Relaxed surfaces of GeCoFe6 (P4/mmm)

Miller indices refer to the conventional cell with roughly a = 4.0 Å, c = 5.7 Å. A slab's termination, or an adsorbate's site, needn't be the most stable one. Unless it was free, the lattice is the bulk crystal's, which may come from another functional.

A (001) slab (2 Co, 12 Fe and 2 Ge atoms, net moment 37.1 μB), relaxed in r2SCAN with the first 8 atoms held:
16
Lattice="4.0671 0 0 0 4.0671 0 0 0 24.1312" pbc="T T F"
Fe 0 0 9.94
Co 2.034 2.034 9.94
Fe 2.034 0 11.32
Fe 0 2.034 11.32
Ge 0 0 12.811
Fe 2.034 2.034 12.811
Fe 2.034 0 14.301
Fe 0 2.034 14.301
Ge 0 0 7.098
Fe 2.034 2.034 7.155
Fe 2.034 0 8.536
Fe 0 2.034 8.536
Fe 0 0 15.692
Co 2.034 2.034 15.72
Fe 2.034 0 17.032
Fe 0 2.034 17.032

A (100) slab (3 Co, 18 Fe and 3 Ge atoms, net moment 54.1 μB), relaxed in r2SCAN with the first 8 atoms held:
24
Lattice="4.0671 0 0 0 5.7409 0 0 0 24.3077" pbc="T T F"
Ge 0 0 11.137
Fe 2.034 1.491 11.137
Fe 0 2.87 11.137
Fe 2.034 4.25 11.137
Fe 2.034 0 13.171
Fe 0 1.491 13.171
Co 2.034 2.87 13.171
Fe 0 4.25 13.171
Ge 0 0 6.911
Fe 0 2.87 7.076
Fe 2.034 1.468 7.165
Fe 2.034 4.273 7.165
Fe 2.034 0 9.145
Fe 0 1.479 9.081
Co 2.034 2.87 9.119
Fe 0 4.262 9.081
Ge 0 0 15.222
Fe 2.034 1.474 15.207
Fe 0 2.87 15.207
Fe 2.034 4.267 15.207
Fe 2.034 0 17.143
Co 2.034 2.87 17.115
Fe 0 1.508 17.282
Fe 0 4.233 17.282

A (112) slab (6 Co, 36 Fe and 6 Ge atoms, net moment 108.8 μB), relaxed in r2SCAN:
48
Lattice="5.7517 0 0 0 8.1265 0 0 0 24.3764" pbc="T T F"
Ge 0 4.129 6.921
Fe 1.342 2.004 7.116
Fe 4.41 2.004 7.116
Fe 2.876 4.051 7.13
Fe 2.876 0.088 7.165
Fe 1.452 6.172 7.168
Fe 4.299 6.172 7.168
Co 0 0.007 7.27
Ge 2.876 2.059 9.137
Fe 1.421 4.094 9.136
Fe 4.331 4.094 9.136
Fe 0 6.076 9.146
Co 2.876 6.085 9.143
Fe 1.462 8.089 9.126
Fe 4.29 8.089 9.126
Fe 0 2.027 9.185
Fe 1.432 6.033 11.132
Fe 4.319 6.033 11.132
Fe 1.446 2.05 11.229
Fe 4.306 2.05 11.229
Co 0 4.042 11.16
Fe 2.876 4.046 11.154
Ge 0 8.107 11.18
Fe 2.876 8.105 11.198
Fe 1.43 4.01 13.147
Fe 4.322 4.01 13.147
Fe 1.443 0.027 13.245
Fe 4.308 0.027 13.245
Fe 0 2.014 13.222
Co 2.876 2.018 13.217
Fe 0 6.082 13.179
Ge 2.876 6.08 13.196
Fe 1.455 1.967 15.241
Fe 4.297 1.967 15.241
Ge 0 4.001 15.239
Fe 2.876 4.033 15.191
Co 0 8.102 15.234
Fe 2.876 8.111 15.23
Fe 1.414 6.098 15.251
Fe 4.338 6.098 15.251
Co 2.876 6.053 17.107
Fe 0 2.01 17.246
Fe 0 5.972 17.212
Fe 1.423 8.015 17.208
Fe 4.328 8.015 17.208
Fe 1.534 4.056 17.26
Fe 4.217 4.056 17.26
Ge 2.876 1.931 17.455

A (113) slab (7 Co, 42 Fe and 7 Ge atoms, net moment 128 μB), relaxed in r2SCAN with the first 20 atoms held:
56
Lattice="5.7517 0 0 2.8759 10.3631 0 0 0 24.8477" pbc="T T F"
Fe 4.314 7.597 10.701
Fe 7.19 7.597 10.701
Co 2.876 9.559 11.053
Fe 5.752 9.559 11.053
Fe 1.438 1.157 11.405
Fe 4.314 1.157 11.405
Fe 2.876 3.18 11.849
Ge 5.752 3.18 11.849
Fe 4.314 5.203 12.294
Fe 7.19 5.203 12.294
Fe 2.876 7.165 12.646
Co 5.752 7.165 12.646
Fe 4.314 9.126 12.998
Fe 7.19 9.126 12.998
Ge 2.876 0.786 13.443
Fe 5.752 0.786 13.443
Fe 1.438 2.809 13.887
Fe 4.314 2.809 13.887
Co 2.876 4.77 14.239
Fe 5.752 4.77 14.239
Ge 5.752 0.055 7.15
Fe 2.876 0.004 7.201
Fe 1.479 2.041 7.534
Fe 4.272 2.041 7.534
Fe 2.876 4.046 7.939
Co 5.752 3.952 7.999
Fe 4.399 5.932 8.238
Fe 7.104 5.932 8.238
Fe 2.876 7.984 8.639
Ge 5.752 8.002 8.568
Fe 4.318 9.975 9.112
Fe 7.185 9.975 9.112
Co 2.876 1.591 9.479
Fe 5.752 1.585 9.48
Fe 1.452 3.555 9.825
Fe 4.3 3.555 9.825
Ge 2.876 5.599 10.246
Fe 5.752 5.577 10.281
Fe 4.327 6.717 14.626
Fe 7.176 6.717 14.626
Ge 2.876 8.715 15.05
Fe 5.752 8.747 15.008
Fe 1.424 0.402 15.449
Fe 4.328 0.402 15.449
Fe 2.876 2.39 15.802
Co 5.752 2.393 15.822
Fe 1.452 4.334 16.246
Fe 4.3 4.334 16.246
Fe 2.876 6.394 16.608
Ge 5.752 6.3 16.783
Fe 4.402 8.393 17.048
Fe 7.102 8.393 17.048
Co 2.876 0.02 17.287
Fe 2.876 10.307 17.333
Fe 1.436 1.939 17.667
Fe 4.316 1.939 17.667

A (001) slab (8 Co, 48 Fe and 8 Ge atoms, net moment 147.6 μB), relaxed in r2SCAN:
64
Lattice="4.0671 0 0 0 16.2683 0 0 0 25.6217" pbc="T T F"
Ge 0 12.16 7.136
Ge 0 16.158 7.129
Fe 2.034 10.329 7.183
Fe 2.034 14.225 7.202
Fe 2.034 0.039 8.509
Fe 0 2.01 8.498
Fe 2.034 8.222 8.515
Fe 0 10.086 8.538
Fe 2.034 4.038 8.57
Fe 0 6.136 8.586
Fe 2.034 12.222 8.603
Fe 0 14.196 8.586
Fe 0 0.021 9.937
Co 2.034 2.04 9.892
Fe 0 4.057 9.901
Co 2.034 6.108 9.876
Fe 0 8.118 9.949
Co 2.034 10.158 9.968
Fe 0 12.188 9.998
Co 2.034 14.252 9.981
Fe 2.034 0.003 11.318
Fe 0 2.04 11.303
Fe 2.034 4.069 11.299
Fe 0 6.09 11.313
Fe 2.034 8.133 11.323
Fe 0 10.156 11.334
Fe 2.034 12.202 11.346
Fe 0 14.237 11.327
Fe 2.034 2.035 12.786
Ge 0 4.063 12.802
Fe 2.034 6.101 12.789
Ge 0 8.131 12.819
Fe 2.034 10.169 12.835
Ge 0 12.197 12.82
Fe 2.034 14.235 12.833
Ge 0 16.265 12.803
Fe 2.034 -0.001 14.299
Fe 0 2.022 14.288
Fe 2.034 4.068 14.276
Fe 0 6.103 14.295
Fe 2.034 8.138 14.304
Fe 0 10.174 14.318
Fe 2.034 12.203 14.323
Fe 0 14.224 14.309
Fe 0 4.054 15.624
Co 2.034 6.118 15.64
Co 2.034 2.024 15.653
Fe 0 8.155 15.685
Co 2.034 10.174 15.73
Fe 0 12.191 15.721
Co 2.034 14.242 15.745
Fe 0 16.252 15.673
Fe 2.034 4.088 17.018
Fe 0 6.062 17.036
Fe 0 14.27 17.035
Fe 2.034 0.088 17.107
Fe 0 1.952 17.083
Fe 2.034 8.173 17.112
Fe 0 10.144 17.123
Fe 2.034 12.172 17.052
Fe 2.034 2.195 18.438
Fe 2.034 6.091 18.42
Ge 0 4.026 18.486
Ge 0 8.024 18.493
